Relaxed structures from a DFT study of Co on Al's site in YAl3N4 (Cm)

They can include metastable forms and reference structures, such as a clean host or a free molecule. Learned potentials proposed many of the starting structures, and made any amorphous part.

A periodic cell (Al26CoN36Y9, charge +2, atomic moments summing to 3.6 μB), relaxed in r2SCAN:
72
Lattice="0 -9.8123 0 9.1326 0 5.0285 -8.6343 -4.9061 5.0669" pbc="T T T"
N 0.16 -1.615 1.349
N 0.16 -8.133 1.352
N 0.126 -4.876 1.35
Al 1.886 -8.145 2.015
Al 1.885 -1.602 2.013
Al 1.833 -4.873 2.093
Al -1.336 -8.069 2.418
Al -1.368 -4.874 2.442
Al -1.335 -1.676 2.417
N -1.104 -9.78 3.359
N 4.672 -8.133 3.449
N 4.714 -4.874 3.423
N 4.675 -1.613 3.448
N -1.234 -6.497 3.462
N -1.234 -3.249 3.461
N 1.176 -11.388 3.923
N 1.177 -8.161 3.925
N -4.658 -13.051 3.961
N -4.574 -9.777 3.987
N -4.657 -6.503 3.963
N 1.287 -4.868 3.976
Co 0.406 -9.776 4.445
Al -5.506 -11.401 4.476
Al -5.508 -8.154 4.475
Al 6.3 -8.142 4.47
Al 0.344 -6.45 4.516
Al -5.538 -4.871 4.461
Al 6.321 -4.874 4.459
Al 0.345 -3.289 4.514
Al 6.303 -1.602 4.467
Y 3.15 -11.398 5.036
Y -2.603 -9.778 5.046
Y 9.105 -9.778 5.033
Y 3.151 -8.154 5.038
Y 3.242 -4.873 5.05
Y -2.753 -13.048 5.065
Y -2.752 -6.502 5.066
N -2.582 -11.393 6.398
N 3.371 -9.778 6.373
N -2.583 -8.162 6.398
N 3.347 -6.531 6.373
N -2.582 -4.87 6.411
N 3.348 -3.213 6.372
N -5.826 -11.409 6.53
N 0.079 -9.778 6.514
N -5.826 -8.149 6.53
N 6.042 -8.144 6.528
N 0.093 -6.506 6.514
N -5.817 -4.873 6.525
N 6.006 -4.871 6.498
N 0.092 -3.238 6.516
N 6.046 -1.598 6.524
Al 5.066 -9.779 7.127
Al 5.048 -6.51 7.131
Al 5.05 -3.231 7.128
Al -0.878 -11.442 7.157
Al -0.88 -8.111 7.16
Al -0.88 -4.873 7.157
Al -4.049 -14.684 7.534
Al -4.064 -11.403 7.515
Al 1.9 -9.778 7.505
Al -4.065 -8.157 7.516
Al 1.877 -6.508 7.502
Al 1.878 -3.236 7.5
N 2.007 -11.402 8.475
N 2.007 -8.155 8.474
N 1.971 -4.872 8.484
N -1.453 -14.682 9.018
N -1.43 -11.422 9.017
N -1.43 -8.136 9.02
Y 0.511 -11.407 10.082
Y 0.51 -8.156 10.084

A periodic cell (Al53CoN72Y18, charge -2, atomic moments summing to 1.9 μB), relaxed in r2SCAN:
144
Lattice="-6.4205 -3.2708 -10.0826 -5.9223 -11.4476 0.0128 -11.8446 6.5415 0.0256" pbc="T T T"
Y -18.241 -9.792 -10.05
Y -18.236 -6.536 -10.035
Y -12.214 -4.88 -9.976
Y -18.22 -3.289 -10.047
Y -6.417 -3.271 -10.037
Y -12.206 -1.651 -9.977
Y -18.195 -0.024 -10.048
N -9.592 -1.478 -8.756
N -12.203 -13.043 -8.732
N -12.214 -9.802 -8.724
N -18.124 -8.165 -8.681
N -12.221 -6.578 -8.697
N -9.587 -5.054 -8.74
N -18.105 -4.907 -8.675
N -18.108 -1.663 -8.689
N -12.222 0.046 -8.693
N -18.12 1.607 -8.709
N -15.462 -9.77 -8.59
N -21.379 -8.178 -8.571
N -9.523 -8.217 -8.601
N -15.448 -6.528 -8.556
N -21.36 -4.898 -8.601
N -15.408 -3.271 -8.554
N -12.047 -3.264 -8.593
N -15.438 -0.021 -8.593
Al -10.507 -13.06 -7.961
Al -10.505 -9.82 -7.983
Al -10.5 -6.589 -7.991
Al -10.503 0.054 -7.98
Al -16.416 -8.158 -7.941
Al -16.397 -4.9 -7.937
Al -10.206 -3.267 -7.866
Al -16.399 -1.652 -7.946
Al -16.425 1.613 -7.939
Al -7.843 -4.963 -7.743
Al -7.847 -1.572 -7.748
Al -13.693 -9.791 -7.608
Al -19.614 -8.175 -7.574
Al -13.679 -6.533 -7.581
Al -19.609 -4.917 -7.582
Al -13.594 -3.261 -7.568
Al -19.606 -1.662 -7.594
Al -13.686 0.01 -7.578
N -8.261 -3.266 -7.169
N -7.66 -6.555 -6.66
N -13.599 -11.438 -6.64
N -13.577 -8.166 -6.596
N -19.475 -6.544 -6.584
N -13.51 -4.897 -6.59
N -19.482 -3.288 -6.59
N -13.516 -1.628 -6.581
N -13.556 1.645 -6.587
N -5.084 -1.486 -6.172
N -11.087 -9.774 -6.122
N -16.97 -8.177 -6.074
N -11.051 -6.536 -6.108
N -16.962 -4.918 -6.072
N -16.985 -1.68 -6.089
N -11.035 0.013 -6.096
N -16.927 1.486 -6.141
N -10.954 -3.259 -5.974
Al -11.954 -11.436 -5.627
Al -11.95 -8.156 -5.59
Al -17.863 -6.545 -5.557
Al -11.881 -4.87 -5.56
Al -17.866 -3.291 -5.565
Al -11.884 -1.65 -5.554
Al -17.866 -0.016 -5.614
Al -11.939 1.633 -5.573
Co -5.724 -3.268 -5.258
Y -8.851 -3.258 -5.058
Y -9.162 -9.842 -5.032
Y -15.048 -8.181 -4.968
Y -9.126 -6.532 -5.028
Y -15.024 -4.894 -4.999
Y -3.247 -1.679 -5.022
Y -15.053 -1.613 -5.008
Y -9.112 -0.008 -4.99
Y -15.094 1.67 -4.993
N -8.951 -11.464 -3.678
N -8.97 -8.187 -3.702
N -8.954 -4.898 -3.679
N -14.879 -3.254 -3.656
N -14.871 0.01 -3.654
N -14.876 -6.524 -3.647
N -6.295 -6.549 -3.55
N -8.926 -1.643 -3.642
N -6.288 0.003 -3.551
N -8.928 1.628 -3.642
N -14.845 3.265 -3.59
N -12.22 -8.162 -3.547
N -18.109 -6.547 -3.513
N -12.214 -4.898 -3.516
N -18.134 -3.278 -3.527
N -12.199 -1.623 -3.508
N -12.175 1.626 -3.527
N -6.313 -3.282 -3.289
Al -7.264 -8.173 -2.956
Al -13.173 -6.528 -2.906
Al -19.103 -4.917 -2.902
Al -7.268 -4.913 -2.889
Al -13.176 -3.259 -2.907
Al -13.172 0.005 -2.915
Al -7.221 1.629 -2.897
Al -13.15 3.258 -2.902
Al -7.233 -1.632 -2.848
Al -10.452 -8.17 -2.58
Al -10.429 -4.881 -2.568
Al -10.418 -1.643 -2.555
Al -4.52 -0.008 -2.587
Al -16.352 -6.537 -2.528
Al -16.366 -3.272 -2.544
Al -4.514 -3.277 -2.541
Al -16.357 0.002 -2.55
Al -10.415 1.625 -2.543
N -10.334 -9.806 -1.619
N -10.331 -6.538 -1.589
N -4.366 -4.932 -1.562
N -16.228 -1.636 -1.571
N -4.386 -1.623 -1.592
N -10.275 3.263 -1.572
N -16.254 -4.9 -1.543
N -10.3 -3.261 -1.547
N -10.274 -0.001 -1.549
N -7.825 -8.153 -1.101
N -1.904 0.007 -1.076
N -13.748 -6.534 -1.038
N -7.859 -4.917 -1.032
N -13.743 -3.274 -1.038
N -7.775 -1.617 -0.976
N -13.721 -0.011 -1.044
N -7.746 1.633 -1.014
N -13.701 3.245 -1.036
Al -8.723 -9.779 -0.594
Al -2.782 -1.667 -0.584
Al -8.73 -6.538 -0.546
Al -14.645 -4.904 -0.511
Al -8.689 -3.252 -0.51
Al -14.628 -1.634 -0.53
Al -8.663 0.008 -0.502
Al -14.613 1.62 -0.522
Al -8.67 3.254 -0.523
Y -5.902 -8.158 -0.011
Y -5.911 -4.896 -0.003

A periodic cell (Al53CoN72Y18, charge -2, atomic moments summing to 2 μB), relaxed in r2SCAN:
144
Lattice="-6.4205 -3.2708 -10.0826 -5.9223 -11.4476 0.0128 -11.8446 6.5415 0.0256" pbc="T T T"
Y -18.254 -9.8 -10.043
Y -18.244 -6.54 -10.03
Y -12.233 -4.877 -9.98
Y -18.221 -3.294 -10.041
Y -6.405 -3.266 -10.044
Y -12.213 -1.653 -9.975
N -12.187 -13.025 -8.753
N -12.209 -9.79 -8.726
N -18.12 -8.17 -8.676
N -12.209 -6.571 -8.696
N -9.563 -5.038 -8.715
N -18.1 -4.912 -8.671
N -18.105 -1.662 -8.686
N -9.576 -1.497 -8.735
N -12.213 0.038 -8.689
N -18.108 1.597 -8.729
N -15.464 -9.782 -8.575
N -21.358 -8.177 -8.611
N -9.512 -8.211 -8.596
N -21.342 -4.885 -8.616
N -12.039 -3.266 -8.59
N -15.423 -0.03 -8.604
N -15.444 -6.531 -8.541
N -15.41 -3.268 -8.543
Al -10.501 -9.807 -7.986
Al -10.491 -6.581 -7.987
Al -22.315 -6.491 -7.993
Al -10.498 0.045 -7.97
Al -16.403 1.594 -7.977
Al -16.414 -8.164 -7.934
Al -16.394 -4.904 -7.932
Al -10.201 -3.269 -7.857
Al -16.399 -1.654 -7.942
Al -7.827 -1.563 -7.753
Al -7.822 -4.971 -7.742
Al -13.69 -9.787 -7.609
Al -19.614 -8.179 -7.575
Al -13.668 -6.53 -7.577
Al -19.599 -4.915 -7.578
Al -13.589 -3.263 -7.568
Al -19.603 -1.661 -7.59
Al -13.675 0.002 -7.574
N -8.168 -3.264 -7.137
N -7.658 -6.56 -6.65
N -13.594 -11.432 -6.639
N -13.57 -8.163 -6.596
N -19.482 -6.545 -6.581
N -13.496 -4.893 -6.587
N -19.477 -3.289 -6.588
N -13.501 -1.635 -6.579
N -13.567 1.641 -6.583
N -5.077 -1.429 -6.217
N -16.93 1.42 -6.179
N -11.078 -9.767 -6.121
N -16.975 -8.181 -6.069
N -11.045 -6.534 -6.107
N -16.963 -4.925 -6.067
N -16.98 -1.69 -6.081
N -11.034 0.012 -6.089
N -10.908 -3.26 -5.968
Co -5.559 -3.254 -5.972
Al -11.963 -11.406 -5.615
Al -11.944 -8.151 -5.588
Al -17.865 -6.55 -5.554
Al -11.864 -4.864 -5.558
Al -17.862 -3.298 -5.559
Al -11.867 -1.658 -5.55
Al -17.877 -0.048 -5.594
Al -11.945 1.63 -5.569
Y -9.156 -9.839 -5.028
Y -15.047 -8.188 -4.973
Y -9.127 -6.53 -5.017
Y -15.018 -4.897 -5.004
Y -8.785 -3.265 -5.033
Y -3.248 -1.675 -5.016
Y -15.041 -1.613 -5.01
Y -9.111 -0.02 -4.987
Y -15.114 1.675 -4.993
N -8.957 -11.461 -3.674
N -8.975 -8.188 -3.694
N -14.879 -6.53 -3.655
N -8.956 -4.905 -3.664
N -14.877 -3.257 -3.661
N -14.875 0.013 -3.658
N -8.926 -1.646 -3.632
N -8.933 1.621 -3.644
N -14.886 3.27 -3.584
N -12.221 -8.167 -3.55
N -18.126 -6.553 -3.514
N -6.299 -6.555 -3.54
N -12.211 -4.9 -3.521
N -18.139 -3.281 -3.527
N -12.198 -1.625 -3.514
N -6.287 -0.001 -3.549
N -12.19 1.631 -3.529
N -6.347 -3.295 -3.137
Al -7.27 -8.175 -2.949
Al -13.172 -6.534 -2.914
Al -19.106 -4.917 -2.899
Al -13.171 -3.261 -2.914
Al -13.172 0.005 -2.919
Al -7.225 1.622 -2.899
Al -13.18 3.257 -2.902
Al -7.277 -4.905 -2.849
Al -7.238 -1.656 -2.816
Al -10.457 -8.174 -2.573
Al -10.431 -4.885 -2.558
Al -16.367 -3.275 -2.553
Al -4.521 -0.008 -2.575
Al -16.359 -6.542 -2.538
Al -4.556 -3.278 -2.514
Al -10.418 -1.646 -2.549
Al -16.356 0 -2.547
Al -10.424 1.624 -2.548
N -10.333 -9.807 -1.608
N -10.345 -6.546 -1.579
N -16.254 -4.905 -1.559
N -16.223 -1.643 -1.577
N -4.377 -1.611 -1.568
N -10.276 3.262 -1.58
N -4.357 -4.949 -1.546
N -10.308 -3.263 -1.538
N -10.285 0.004 -1.548
N -7.834 -8.158 -1.092
N -13.748 -6.54 -1.052
N -13.74 -3.276 -1.051
N -1.895 0.008 -1.072
N -7.89 -4.937 -0.996
N -13.714 -0.014 -1.05
N -7.75 1.629 -1.017
N -13.71 3.245 -1.034
N -7.803 -1.606 -0.948
Al -8.72 -9.786 -0.585
Al -2.778 -1.661 -0.572
Al -8.745 -6.55 -0.527
Al -14.639 -4.908 -0.537
Al -8.699 -3.255 -0.495
Al -14.622 -1.633 -0.545
Al -8.676 0.013 -0.494
Al -14.613 1.614 -0.517
Al -8.669 3.25 -0.536
Y -5.902 -8.138 -0.024
Y -5.922 -4.884 -0.012
Y -11.779 3.236 0.021

A periodic cell (Al26CoN36Y9, charge -2, atomic moments summing to 2 μB), relaxed in r2SCAN:
72
Lattice="0 -9.8123 0 9.1326 0 5.0285 -8.6343 -4.9061 5.0669" pbc="T T T"
Y -0.011 -0.029 0.018
N 0.157 -8.152 1.294
N 0.126 -4.935 1.327
N 0.156 -1.72 1.285
Al 1.863 -8.147 2.056
Al 1.835 -4.933 2.072
Al 1.854 -1.723 2.06
Al -1.35 -8.183 2.392
Al -1.367 -4.933 2.434
Al -1.34 -1.686 2.398
N -1.317 -9.839 3.204
N 4.666 -8.212 3.431
N -1.254 -6.563 3.422
N 4.686 -4.937 3.436
N -1.259 -3.31 3.426
N 4.663 -1.661 3.437
N 1.338 -1.893 3.846
N 1.358 -7.976 3.853
N 1.228 -4.936 3.932
N -4.515 -9.839 4.035
N -4.624 -6.556 3.965
N 7.139 -6.592 3.991
N -4.626 -3.306 3.962
N 7.136 -3.276 3.986
N 7.174 -0.026 3.973
Co 0.617 -9.806 4.24
Al 0.376 -6.55 4.441
Al 0.373 -3.322 4.436
Al -5.463 -11.454 4.505
Al -5.462 -8.224 4.505
Al 6.264 -8.207 4.484
Al -5.523 -4.932 4.483
Al 6.28 -4.934 4.478
Al 6.263 -1.662 4.489
Y 3.119 -11.422 5.041
Y -2.484 -9.843 5.036
Y 3.15 -4.927 5.011
Y 3.144 -8.246 5.056
Y -2.708 -6.58 5.065
Y -2.713 -3.293 5.065
N -2.569 -11.479 6.415
N -2.572 -8.207 6.414
N 3.332 -6.555 6.374
N -2.585 -4.936 6.416
N 3.33 -3.297 6.369
N -5.797 -11.451 6.496
N 3.405 -9.839 6.487
N -5.798 -8.231 6.497
N 6 -8.173 6.476
N -5.833 -4.934 6.497
N 5.995 -4.933 6.495
N 6.004 -1.69 6.478
N 0.089 -6.566 6.552
N 0.086 -3.3 6.557
N 0.073 -9.841 6.923
Al 5.034 -6.566 7.11
Al 5.035 -3.289 7.106
Al -0.881 -11.463 7.206
Al 5.121 -9.841 7.174
Al -0.883 -8.218 7.201
Al -0.881 -4.934 7.173
Al -4.062 -11.47 7.509
Al 1.884 -9.838 7.547
Al -4.063 -8.214 7.511
Al 1.886 -6.571 7.516
Al -4.086 -4.938 7.515
Al 1.886 -3.294 7.515
N 2.071 -11.492 8.521
N 2.071 -8.185 8.521
N 1.991 -4.932 8.5
Y 0.49 -11.45 10.03
Y 0.485 -8.233 10.027

A periodic cell (Al53CoN72Y18, charge -2, atomic moments summing to 2 μB), relaxed in r2SCAN:
144
Lattice="-6.4205 -3.2708 -10.0826 -5.9223 -11.4476 0.0128 -11.8446 6.5415 0.0256" pbc="T T T"
Y -18.248 -9.81 -10.049
Y -24.151 -8.177 -10.036
Y -18.253 -6.551 -10.05
Y -12.294 -4.888 -10.046
Y -12.275 -1.653 -10.036
N -12.174 -13.026 -8.792
N -18.087 1.589 -8.767
N -12.203 -9.785 -8.737
N -18.121 -8.18 -8.692
N -12.19 -6.543 -8.712
N -18.109 -4.926 -8.692
N -12.129 -3.273 -8.668
N -18.107 -1.669 -8.706
N -9.54 -1.592 -8.671
N -12.192 0.008 -8.712
N -15.464 -9.803 -8.593
N -21.363 -8.179 -8.618
N -9.514 -8.183 -8.613
N -15.443 -6.541 -8.571
N -21.341 -4.873 -8.643
N -9.524 -4.945 -8.65
N -15.426 -3.284 -8.574
N -15.412 -0.047 -8.638
Al -10.494 -9.794 -8.001
Al -16.416 -8.174 -7.952
Al -22.318 -6.481 -7.999
Al -10.475 -6.543 -7.988
Al -16.406 -4.919 -7.953
Al -16.403 -1.665 -7.966
Al -10.483 0.009 -7.976
Al -16.389 1.573 -7.999
Al -10.383 -3.272 -7.942
Al -7.74 -4.935 -7.69
Al -7.75 -1.604 -7.701
Al -13.685 -9.79 -7.625
Al -19.619 -8.184 -7.59
Al -13.665 -6.528 -7.6
Al -19.609 -4.922 -7.597
Al -13.641 -3.269 -7.596
Al -19.602 -1.66 -7.608
Al -13.669 -0.005 -7.6
N -7.748 -3.266 -6.894
N -13.584 -11.423 -6.654
N -7.65 -6.569 -6.664
N -13.566 -8.158 -6.619
N -19.494 -6.553 -6.596
N -13.513 -4.894 -6.608
N -19.485 -3.294 -6.612
N -13.516 -1.642 -6.609
N -13.568 1.63 -6.607
N -10.992 -12.838 -6.239
N -16.918 1.384 -6.219
N -11.072 -9.744 -6.137
N -16.982 -8.186 -6.089
N -11.04 -6.522 -6.113
N -16.973 -4.937 -6.089
N -10.941 -3.26 -6.057
N -16.979 -1.714 -6.106
N -11.041 0.005 -6.104
Co -5.798 -3.258 -5.882
Al -11.949 -11.392 -5.64
Al -11.94 -8.142 -5.606
Al -17.881 -6.557 -5.569
Al -11.883 -4.873 -5.584
Al -17.87 -3.309 -5.582
Al -11.89 -1.65 -5.58
Al -17.866 -0.063 -5.621
Al -11.953 1.628 -5.585
Y -9.155 -9.852 -5.041
Y -15.054 -8.178 -5.003
Y -9.111 -6.543 -5.026
Y -15.031 -4.895 -5.024
Y -8.891 -3.274 -5.042
Y -3.297 -1.695 -5.046
Y -15.05 -1.601 -5.031
Y -9.108 -0.016 -5.017
Y -15.142 1.7 -5.028
N -8.967 -11.476 -3.685
N -8.976 -8.2 -3.702
N -14.878 -6.529 -3.675
N -8.957 -4.916 -3.67
N -14.884 -3.25 -3.687
N -8.944 -1.638 -3.657
N -14.885 0.031 -3.681
N -8.948 1.626 -3.677
N -12.223 -8.167 -3.561
N -6.301 -6.559 -3.555
N -12.216 -4.896 -3.55
N -6.29 0.005 -3.559
N -14.884 3.269 -3.585
N -18.126 -6.552 -3.529
N -18.145 -3.288 -3.545
N -12.209 -1.627 -3.547
N -12.196 1.635 -3.546
N -6.328 -3.281 -3.201
Al -7.272 -8.184 -2.958
Al -13.175 -6.534 -2.932
Al -19.115 -4.925 -2.918
Al -7.264 -4.9 -2.885
Al -13.181 -3.257 -2.937
Al -7.247 -1.654 -2.87
Al -13.186 0.019 -2.942
Al -7.242 1.623 -2.935
Al -13.187 3.265 -2.914
Al -10.453 -8.181 -2.583
Al -16.364 -6.541 -2.563
Al -10.439 -4.893 -2.576
Al -16.369 -3.272 -2.573
Al -10.433 -1.641 -2.57
Al -16.362 0.007 -2.565
Al -4.519 -0.012 -2.581
Al -10.437 1.629 -2.576
Al -4.545 -3.274 -2.527
N -10.329 -9.811 -1.599
N -10.348 -6.547 -1.593
N -16.243 -4.905 -1.587
N -4.372 -4.944 -1.555
N -10.327 -3.267 -1.566
N -16.229 -1.64 -1.6
N -4.375 -1.609 -1.557
N -10.313 0.007 -1.576
N -10.287 3.267 -1.607
N -7.844 -8.169 -1.091
N -13.743 -6.541 -1.066
N -13.745 -3.273 -1.072
N -13.725 -0.005 -1.073
N -1.89 0.006 -1.082
N -7.79 1.624 -1.061
N -7.881 -4.932 -1.021
N -7.84 -1.613 -1
N -13.728 3.26 -1.032
Al -8.712 -9.806 -0.574
Al -14.64 -4.907 -0.552
Al -14.628 -1.629 -0.565
Al -2.773 -1.64 -0.558
Al -8.687 3.254 -0.564
Al -8.743 -6.55 -0.546
Al -8.718 -3.265 -0.53
Al -8.709 0.007 -0.531
Al -14.621 1.622 -0.532
Y -5.901 -8.131 -0.04
Y -5.922 -4.881 -0.011
Y -11.817 -0.029 0.026
Y -11.789 3.227 -0.002

A periodic cell (Al26CoN36Y9, charge +2, net moment 4 μB), relaxed in HSE06:
72
Lattice="0 -9.8123 0 9.1326 0 5.0285 -8.6343 -4.9061 5.0669" pbc="T T T"
N 0.17 -8.118 1.294
N 0.142 -4.885 1.296
N 0.168 -1.649 1.293
Al 1.856 -8.163 2.032
Al 1.854 -1.603 2.033
Al 1.826 -4.883 2.09
Al -1.298 -8.063 2.389
Al -1.339 -4.883 2.409
Al -1.3 -1.701 2.388
N -1.233 -9.789 3.288
N -1.211 -6.494 3.434
N 4.692 -4.882 3.43
N -1.212 -3.271 3.432
N 4.658 -8.147 3.468
N 4.658 -1.62 3.467
N 1.159 -11.394 3.925
N -4.715 -9.789 3.936
N 1.159 -8.183 3.923
N -4.605 -6.486 3.977
N 1.299 -4.881 3.971
N -4.604 -3.282 3.979
Co 0.35 -9.788 4.434
Al 6.302 -8.148 4.444
Al 6.306 -4.882 4.432
Al 6.303 -1.618 4.441
Al 0.36 -6.473 4.493
Al -5.525 -4.884 4.475
Al 0.358 -3.292 4.492
Al -5.471 -11.534 4.607
Al -5.475 -8.046 4.607
Y 3.118 -11.411 5.039
Y -2.692 -9.79 4.994
Y 9.116 -9.789 5.02
Y 3.118 -8.164 5.04
Y -2.699 -6.49 5.051
Y 3.238 -4.885 5.058
Y -2.697 -3.275 5.05
N -2.651 -11.416 6.347
N -0.261 -9.79 6.276
N 3.526 -9.789 6.323
N -2.651 -8.163 6.344
N 3.362 -6.551 6.37
N -2.576 -4.884 6.427
N 3.362 -3.216 6.371
N 6.091 -8.127 6.501
N 0.084 -6.53 6.515
N -5.825 -4.884 6.528
N 6.017 -4.881 6.479
N 0.086 -3.236 6.516
N 6.09 -1.639 6.497
N -5.82 -11.435 6.56
N -5.822 -8.144 6.561
Al 5.23 -9.79 7.02
Al -0.954 -11.47 7.11
Al -0.955 -8.109 7.109
Al 5.066 -6.518 7.12
Al 5.066 -3.246 7.122
Al -0.873 -4.882 7.165
Al -4.073 -11.421 7.533
Al -4.073 -8.157 7.53
Al 1.901 -6.527 7.505
Al -4.054 -4.883 7.537
Al 1.901 -3.238 7.507
Al 2.702 -9.788 7.924
N 2.106 -11.441 8.53
N 2.103 -8.136 8.529
N 1.99 -4.883 8.477
N -1.444 -14.694 9.021
N -1.445 -11.425 8.966
N -1.444 -8.151 8.966
Y 0.504 -11.413 10.019
Y 0.504 -8.172 10.019

A periodic cell (Al26CoN36Y9, charge +1, net moment 5 μB), relaxed in HSE06:
72
Lattice="0 -9.8123 0 9.1326 0 5.0285 -8.6343 -4.9061 5.0669" pbc="T T T"
Y -0.002 -9.811 0.001
N 0.163 -8.172 1.344
N 0.145 -4.909 1.338
N 0.161 -1.643 1.34
Al 1.888 -8.18 2.03
Al 1.885 -1.633 2.03
Al 1.852 -4.906 2.082
Al -1.329 -8.137 2.428
Al -1.338 -4.909 2.443
Al -1.329 -1.681 2.428
N -1.147 -9.815 3.396
N 4.695 -8.176 3.441
N 4.713 -4.909 3.43
N 4.694 -1.642 3.44
N -1.214 -6.54 3.452
N -1.214 -3.277 3.451
N 1.25 -11.422 3.925
N 1.248 -8.198 3.925
N -4.582 -9.81 3.977
N -4.633 -6.536 3.96
N 1.294 -4.904 3.962
N -4.633 -3.272 3.96
Al -5.498 -11.439 4.475
Co 0.438 -9.811 4.462
Al -5.499 -8.182 4.475
Al 6.321 -8.174 4.457
Al 0.375 -6.507 4.493
Al -5.523 -4.905 4.461
Al 6.327 -4.905 4.454
Al 0.375 -3.301 4.492
Al 6.32 -1.636 4.456
Y 3.194 -11.441 5.04
Y -2.635 -9.816 5.048
Y 3.194 -8.184 5.039
Y 3.231 -4.906 5.043
Y -2.72 -13.079 5.057
Y -8.616 -11.447 5.055
Y -2.72 -6.546 5.058
N -2.567 -11.441 6.392
N 3.375 -9.812 6.376
N -2.568 -8.187 6.392
N 3.358 -6.553 6.37
N -2.562 -4.907 6.396
N 3.357 -3.26 6.371
N -5.812 -11.447 6.523
N 0.096 -9.812 6.535
N -5.812 -8.177 6.523
N 6.042 -8.174 6.506
N 0.108 -6.543 6.509
N -5.801 -4.906 6.515
N 6.025 -4.905 6.499
N 0.109 -3.268 6.508
N 6.042 -1.637 6.505
Al -0.865 -11.461 7.148
Al 5.078 -9.812 7.127
Al -0.867 -8.163 7.147
Al 5.062 -6.541 7.122
Al -0.86 -4.905 7.144
Al 5.062 -3.269 7.122
Al -4.042 -11.443 7.511
Al 1.901 -9.814 7.503
Al -4.042 -8.187 7.511
Al 1.89 -6.546 7.499
Al -4.03 -4.909 7.519
Al 1.89 -3.271 7.499
N 2.016 -11.443 8.482
N 2.016 -8.185 8.482
N 1.989 -4.908 8.482
N -1.417 -11.451 9.012
N -1.418 -8.171 9.013
N -1.427 -4.905 9.012
Y 0.517 -8.183 10.083

A periodic cell (Al26CoN36Y9, net moment 4 μB), relaxed in HSE06:
72
Lattice="0 -9.8123 0 9.1326 0 5.0285 -8.6343 -4.9061 5.0669" pbc="T T T"
N 0.161 -8.163 1.322
N 0.149 -4.907 1.335
N 0.161 -1.651 1.322
Al 1.868 -8.167 2.059
Al 1.855 -4.905 2.08
Al 1.868 -1.644 2.059
Al -1.326 -8.161 2.426
Al -1.336 -4.909 2.442
Al -1.326 -1.655 2.426
N -1.228 -9.814 3.361
N 4.698 -8.177 3.434
N -1.22 -6.539 3.438
N 4.711 -4.908 3.429
N -1.22 -3.277 3.438
N 4.698 -1.64 3.434
N 1.276 -8.139 3.927
N 1.277 -1.669 3.928
N -4.594 -9.811 3.978
N -4.623 -6.535 3.965
N 1.29 -4.904 3.954
N -4.623 -3.273 3.965
Co 0.431 -9.81 4.444
Al -5.498 -11.443 4.483
Al -5.499 -8.179 4.482
Al 6.315 -8.175 4.46
Al 0.387 -6.521 4.469
Al -5.517 -4.905 4.474
Al 6.322 -4.905 4.457
Al 0.387 -3.288 4.469
Al 6.316 -1.635 4.459
Y 3.197 -11.442 5.04
Y -2.647 -9.814 5.04
Y 3.197 -8.185 5.04
Y 3.219 -4.907 5.037
Y -2.704 -6.545 5.056
Y -8.629 -4.907 5.065
Y -2.704 -3.269 5.056
N -2.557 -11.445 6.392
N 3.369 -9.813 6.386
N -2.557 -8.183 6.393
N 3.358 -6.546 6.374
N -2.564 -4.907 6.397
N 3.358 -3.269 6.374
N -5.805 -11.443 6.521
N -5.805 -8.18 6.52
N 6.029 -8.169 6.491
N 0.107 -6.54 6.516
N -5.812 -4.906 6.521
N 6.025 -4.906 6.495
N 0.107 -3.271 6.516
N 6.029 -1.642 6.49
N 0.118 -9.812 6.614
Al 5.08 -9.812 7.127
Al 5.064 -6.542 7.12
Al -0.859 -4.906 7.145
Al 5.064 -3.269 7.121
Al -0.856 -11.444 7.153
Al -0.856 -8.18 7.152
Al -4.036 -11.445 7.506
Al 1.89 -9.815 7.511
Al -4.036 -8.185 7.506
Al 1.889 -6.545 7.5
Al -4.04 -4.909 7.514
Al 1.889 -3.272 7.5
N 2.026 -11.454 8.492
N 2.026 -8.177 8.491
N 1.999 -4.909 8.485
N -1.429 -11.452 9.018
N -1.428 -8.17 9.019
N -1.426 -4.904 9.015
Y 0.511 -11.44 10.075
Y 0.512 -8.186 10.076

A periodic cell (Al26CoN36Y9, charge -1, net moment 3 μB), relaxed in HSE06:
72
Lattice="0 -9.8123 0 9.1326 0 5.0285 -8.6343 -4.9061 5.0669" pbc="T T T"
N 0.155 -8.156 1.317
N 0.148 -4.907 1.323
N 0.155 -1.656 1.318
Al 1.864 -8.145 2.076
Al 1.856 -4.905 2.068
Al 1.864 -1.664 2.077
Al -1.343 -8.174 2.417
Al -1.331 -4.909 2.441
Al -1.343 -1.644 2.417
N -1.308 -9.815 3.316
N 4.703 -8.183 3.423
N -1.223 -6.543 3.426
N 4.704 -4.909 3.431
N -1.222 -3.275 3.426
N 4.704 -1.635 3.423
N 1.361 -8.05 3.903
N 1.274 -4.902 3.935
N 1.361 -1.754 3.905
N -4.591 -9.81 3.984
N 7.187 -6.551 3.967
N -4.611 -6.534 3.968
N -4.611 -3.275 3.968
N 7.188 -3.258 3.967
Co 0.415 -9.81 4.425
Al 0.409 -6.533 4.439
Al 0.41 -3.273 4.44
Al -5.491 -11.442 4.489
Al -5.492 -8.18 4.489
Al 6.308 -8.178 4.462
Al -5.511 -4.905 4.482
Al 6.312 -4.905 4.464
Al 6.309 -1.632 4.461
Y 3.213 -11.437 5.046
Y -2.637 -9.813 5.04
Y 3.211 -8.191 5.046
Y 3.19 -4.909 5.024
Y -2.686 -6.546 5.056
Y -8.617 -4.907 5.074
Y -2.686 -3.269 5.056
N -2.558 -11.449 6.398
N 3.359 -9.814 6.412
N -2.558 -8.178 6.398
N 3.356 -6.533 6.377
N -2.562 -4.907 6.396
N 3.356 -3.284 6.376
N -5.796 -11.434 6.503
N -5.797 -8.188 6.504
N 6.006 -8.162 6.474
N 0.105 -6.541 6.525
N -5.817 -4.905 6.511
N 6.026 -4.906 6.496
N 0.105 -3.27 6.526
N 6.006 -1.651 6.474
N 0.093 -9.812 6.734
Al 5.082 -9.812 7.138
Al 5.061 -6.537 7.118
Al -0.856 -4.906 7.148
Al 5.06 -3.276 7.118
Al -0.86 -11.432 7.171
Al -0.859 -8.191 7.17
Al -4.041 -11.448 7.503
Al 1.873 -9.816 7.525
Al -4.041 -8.183 7.503
Al 1.889 -6.545 7.5
Al -4.05 -4.909 7.503
Al 1.889 -3.274 7.5
N 2.038 -11.466 8.503
N 2.037 -8.166 8.503
N 2.005 -4.909 8.489
N -1.42 -4.904 9.021
Y 0.506 -11.44 10.066
Y 0.507 -8.184 10.068
